Relaxed surfaces of Pd3Zr7 (P4/mmm)

Miller indices refer to the conventional cell with roughly a = 3.3 Å, c = 18.4 Å. A slab's termination, or an adsorbate's site, needn't be the most stable one. Unless it was free, the lattice is the bulk crystal's, which may come from another functional.

A (105) slab (12 Pd and 28 Zr atoms), relaxed in RPBE:
40
Lattice="3.3555 0 0 0 25.0378 0 0 0 22.7638" pbc="T T F"
Zr 0 5.283 7.537
Zr 0 0.555 7.619
Zr 1.678 22.957 7.597
Zr 0 15.519 7.683
Zr 1.678 18.152 7.683
Pd 1.678 2.965 7.803
Zr 1.678 8.019 7.793
Zr 0 10.7 7.811
Pd 0 20.578 7.834
Pd 1.678 13.134 7.914
Pd 1.678 0.644 9.889
Pd 0 18.277 9.943
Zr 0 3.097 10.018
Zr 1.678 20.692 10.04
Zr 1.678 5.763 10.104
Pd 1.678 10.829 10.073
Zr 0 13.26 10.111
Zr 1.678 15.924 10.246
Zr 0 23.354 10.162
Zr 0 8.46 10.328
Zr 0 0.839 12.436
Zr 1.678 18.412 12.518
Zr 0 10.982 12.602
Zr 1.678 3.536 12.66
Zr 0 6.201 12.746
Zr 1.678 13.644 12.724
Zr 0 21.076 12.653
Pd 1.678 23.507 12.691
Pd 0 16.059 12.821
Pd 1.678 8.654 12.875
Pd 1.678 21.202 14.85
Pd 0 13.758 14.929
Zr 1.678 1.279 14.97
Pd 1.678 6.334 14.961
Zr 0 23.637 14.952
Zr 0 8.744 15.145
Zr 1.678 16.184 15.081
Zr 0 18.817 15.081
Zr 0 4.015 15.227
Zr 1.678 11.38 15.167

A (105) slab with CO added as an adsorbate (1 C, 1 O, 24 Pd and 56 Zr atoms), relaxed in RPBE with the first 40 atoms held:
82
Lattice="6.711 0 0 0 25.0378 0 0 0 22.7638" pbc="T T F"
Zr 0 5.283 6.287
Zr 3.355 5.283 6.287
Zr 1.678 22.957 6.347
Zr 5.033 22.957 6.347
Zr 0 0.555 6.369
Zr 3.355 0.555 6.369
Zr 0 15.519 6.433
Zr 3.355 15.519 6.433
Zr 1.678 18.152 6.433
Zr 5.033 18.152 6.433
Zr 1.678 8.019 6.543
Zr 5.033 8.019 6.543
Pd 1.678 2.965 6.553
Pd 5.033 2.965 6.553
Zr 0 10.7 6.561
Zr 3.355 10.7 6.561
Pd 0 20.578 6.584
Pd 3.355 20.578 6.584
Pd 1.678 13.134 6.664
Pd 5.033 13.134 6.664
Pd 1.678 0.644 8.639
Pd 5.033 0.644 8.639
Pd 0 18.277 8.693
Pd 3.355 18.277 8.693
Zr 0 3.097 8.768
Zr 3.355 3.097 8.768
Pd 1.678 10.829 8.823
Pd 5.033 10.829 8.823
Zr 1.678 20.692 8.79
Zr 5.033 20.692 8.79
Zr 1.678 5.763 8.854
Zr 5.033 5.763 8.854
Zr 0 13.26 8.861
Zr 3.355 13.26 8.861
Zr 0 23.354 8.912
Zr 3.355 23.354 8.912
Zr 1.678 15.924 8.996
Zr 5.033 15.924 8.996
Zr 0 8.46 9.078
Zr 3.355 8.46 9.078
Zr 3.356 0.8 11.09
Zr 0 0.868 11.146
Zr 1.679 18.438 11.273
Zr 5.032 18.441 11.273
Zr 1.684 3.546 11.42
Zr 5.027 3.546 11.42
Zr 0 10.997 11.358
Zr 3.355 10.983 11.354
Zr 0 21.101 11.424
Zr 3.355 21.123 11.407
Zr 0 6.192 11.49
Zr 3.356 6.226 11.499
Zr 1.68 13.657 11.474
Zr 5.031 13.655 11.475
Pd 1.525 23.523 11.523
Pd 5.186 23.524 11.523
Pd 1.646 8.664 11.632
Pd 5.065 8.663 11.633
Pd 3.364 16.078 11.558
Pd 6.703 16.087 11.559
Pd 1.667 21.206 13.627
Pd 5.045 21.208 13.627
Zr 3.356 23.612 13.571
Zr 1.779 1.275 13.714
Zr 4.932 1.275 13.715
Pd 1.597 6.339 13.725
Pd 5.114 6.339 13.725
Pd 0.001 13.767 13.675
Pd 3.355 13.779 13.678
Zr 1.68 16.2 13.817
Zr 5.032 16.2 13.824
Zr 0 18.83 13.84
Zr 3.356 18.834 13.83
Zr 3.355 8.733 13.881
Zr 0 8.763 13.914
Zr 1.686 11.393 13.92
Zr 5.025 11.393 13.921
Zr 3.355 4.141 13.958
Zr 0 23.703 14.047
Zr 0 3.915 14.063
C 0 0.553 14.933
O 0 1.926 15.106

A (105) slab with CO added as an adsorbate (1 C, 1 O, 24 Pd and 56 Zr atoms), relaxed in RPBE with the first 40 atoms held:
82
Lattice="6.711 0 0 0 25.0378 0 0 0 22.7638" pbc="T T F"
Zr 0 5.283 6.287
Zr 3.355 5.283 6.287
Zr 1.678 22.957 6.347
Zr 5.033 22.957 6.347
Zr 0 0.555 6.369
Zr 3.355 0.555 6.369
Zr 0 15.519 6.433
Zr 3.355 15.519 6.433
Zr 1.678 18.152 6.433
Zr 5.033 18.152 6.433
Zr 1.678 8.019 6.543
Zr 5.033 8.019 6.543
Pd 1.678 2.965 6.553
Pd 5.033 2.965 6.553
Zr 0 10.7 6.561
Zr 3.355 10.7 6.561
Pd 0 20.578 6.584
Pd 3.355 20.578 6.584
Pd 1.678 13.134 6.664
Pd 5.033 13.134 6.664
Pd 1.678 0.644 8.639
Pd 5.033 0.644 8.639
Pd 0 18.277 8.693
Pd 3.355 18.277 8.693
Zr 0 3.097 8.768
Zr 3.355 3.097 8.768
Pd 1.678 10.829 8.823
Pd 5.033 10.829 8.823
Zr 1.678 20.692 8.79
Zr 5.033 20.692 8.79
Zr 1.678 5.763 8.854
Zr 5.033 5.763 8.854
Zr 0 13.26 8.861
Zr 3.355 13.26 8.861
Zr 0 23.354 8.912
Zr 3.355 23.354 8.912
Zr 1.678 15.924 8.996
Zr 5.033 15.924 8.996
Zr 0 8.46 9.078
Zr 3.355 8.46 9.078
Zr 3.355 0.819 11.117
Zr 0 0.862 11.165
Zr 1.679 18.434 11.272
Zr 5.032 18.434 11.272
Zr 1.7 3.557 11.402
Zr 5.011 3.557 11.402
Zr 0 11.003 11.359
Zr 3.355 10.992 11.356
Zr 0 21.104 11.408
Zr 3.355 21.097 11.41
Zr 0 6.213 11.499
Zr 3.355 6.217 11.505
Zr 1.679 13.66 11.477
Zr 5.032 13.66 11.477
Pd 1.594 23.525 11.464
Pd 5.117 23.525 11.464
Pd 1.659 8.672 11.629
Pd 5.052 8.672 11.629
Pd 0 16.086 11.57
Pd 3.355 16.078 11.571
Pd 1.624 21.238 13.622
Pd 5.087 21.238 13.622
Zr 3.355 23.585 13.583
Zr 1.713 1.28 13.73
Zr 4.998 1.28 13.73
Pd 1.636 6.342 13.724
Pd 5.075 6.342 13.724
Pd 0 13.772 13.679
Pd 3.355 13.775 13.68
Zr 1.68 16.205 13.83
Zr 5.031 16.205 13.83
Zr 0 18.836 13.837
Zr 3.355 18.848 13.831
Zr 3.355 8.738 13.887
Zr 0 8.752 13.899
Zr 1.684 11.392 13.925
Zr 5.027 11.392 13.925
Zr 0 23.793 13.911
Zr 3.355 4.08 13.972
Zr 0 3.892 14.138
C 0 1.993 15.047
O 0 0.601 15.157

A (105) slab (24 Pd and 56 Zr atoms), relaxed in RPBE with the first 40 atoms held:
80
Lattice="6.711 0 0 0 25.0378 0 0 0 22.7638" pbc="T T F"
Zr 0 5.283 6.287
Zr 3.355 5.283 6.287
Zr 1.678 22.957 6.347
Zr 5.033 22.957 6.347
Zr 0 0.555 6.369
Zr 3.355 0.555 6.369
Zr 0 15.519 6.433
Zr 3.355 15.519 6.433
Zr 1.678 18.152 6.433
Zr 5.033 18.152 6.433
Zr 1.678 8.019 6.543
Zr 5.033 8.019 6.543
Pd 1.678 2.965 6.553
Pd 5.033 2.965 6.553
Zr 0 10.7 6.561
Zr 3.355 10.7 6.561
Pd 0 20.578 6.584
Pd 3.355 20.578 6.584
Pd 1.678 13.134 6.664
Pd 5.033 13.134 6.664
Pd 1.678 0.644 8.639
Pd 5.033 0.644 8.639
Pd 0 18.277 8.693
Pd 3.355 18.277 8.693
Zr 0 3.097 8.768
Zr 3.355 3.097 8.768
Pd 1.678 10.829 8.823
Pd 5.033 10.829 8.823
Zr 1.678 20.692 8.79
Zr 5.033 20.692 8.79
Zr 1.678 5.763 8.854
Zr 5.033 5.763 8.854
Zr 0 13.26 8.861
Zr 3.355 13.26 8.861
Zr 0 23.354 8.912
Zr 3.355 23.354 8.912
Zr 1.678 15.924 8.996
Zr 5.033 15.924 8.996
Zr 0 8.46 9.078
Zr 3.355 8.46 9.078
Zr 0 0.849 11.186
Zr 3.355 0.852 11.186
Zr 1.677 18.412 11.271
Zr 5.034 18.411 11.271
Zr 1.676 3.546 11.41
Zr 5.035 3.546 11.41
Zr 0 10.988 11.355
Zr 3.355 10.99 11.355
Zr 0 21.077 11.404
Zr 3.355 21.073 11.403
Pd 1.687 23.508 11.429
Pd 5.024 23.508 11.429
Zr 0 6.211 11.495
Zr 3.355 6.21 11.492
Zr 1.678 13.649 11.474
Zr 5.033 13.649 11.474
Pd 1.683 8.664 11.623
Pd 5.028 8.664 11.623
Pd 0 16.065 11.581
Pd 3.355 16.064 11.58
Pd 1.682 21.204 13.601
Pd 5.029 21.204 13.601
Zr 1.68 1.282 13.721
Zr 5.031 1.282 13.721
Pd 1.688 6.34 13.714
Pd 5.023 6.34 13.714
Pd 0 13.761 13.68
Pd 3.356 13.761 13.68
Zr 0 23.639 13.689
Zr 3.355 23.638 13.69
Zr 1.677 16.184 13.84
Zr 5.034 16.184 13.84
Zr 0 18.821 13.835
Zr 3.356 18.819 13.835
Zr 0 8.744 13.891
Zr 3.355 8.75 13.897
Zr 1.677 11.387 13.921
Zr 5.034 11.386 13.922
Zr 0 4.029 13.972
Zr 3.355 4.017 13.975
